Relaxed crystal structures

Mg2BN2Cl (C2/m), relaxed in r2SCAN:
{"group": "C2/m", "cell": {"a": 9.903, "b": 3.383, "c": 6.878, "beta": 121.43}, "sites": [["B", "2a", 0, 0, 0], ["Cl", "2d", 0, 0.5, 0.5], ["Mg", "4i", 0.7887, 0, 0.1898], ["N", "4i", 0.8484, 0, 0.9385]]}

Mg2BN2H (C2/m), relaxed in r2SCAN:
{"group": "C2/m", "cell": {"a": 9.883, "b": 3.522, "c": 7.401, "beta": 130.61}, "sites": [["B", "2a", 0, 0, 0], ["H", "2c", 0, 0, 0.5], ["Mg", "4i", 0.802, 0, 0.1895], ["N", "4i", 0.8403, 0, 0.9401]]}

Mg2BN2H (Imm2), relaxed in r2SCAN:
{"group": "Imm2", "cell": {"a": 3.451, "b": 8.647, "c": 5.313}, "sites": [["B", "2a", 0, 0, 0], ["H", "2b", 0, 0.5, 0.9261], ["Mg", "4d", 0, 0.3146, 0.7422], ["N", "4d", 0, 0.1542, 0.0204]]}

Mg2BN2Cl (Imm2), relaxed in r2SCAN:
{"group": "Imm2", "cell": {"a": 3.432, "b": 8.821, "c": 5.544}, "sites": [["B", "2a", 0, 0, 0], ["Cl", "2b", 0, 0.5, 0.9953], ["Mg", "4d", 0, 0.2814, 0.7001], ["N", "4d", 0, 0.1517, 0.0101]]}

Mg2BN2F (Imm2), relaxed in r2SCAN:
{"group": "Imm2", "cell": {"a": 3.439, "b": 8.653, "c": 5.334}, "sites": [["B", "2a", 0, 0, 0], ["F", "2b", 0, 0.5, 0.9283], ["Mg", "4d", 0, 0.3108, 0.7396], ["N", "4d", 0, 0.154, 0.0207]]}

Mg2BN2Br (C2/m), relaxed in r2SCAN:
{"group": "C2/m", "cell": {"a": 9.811, "b": 3.471, "c": 6.978, "beta": 118.74}, "sites": [["B", "2a", 0, 0, 0], ["Br", "2d", 0, 0.5, 0.5], ["Mg", "4i", 0.7785, 0, 0.1796], ["N", "4i", 0.8489, 0, 0.9393]]}
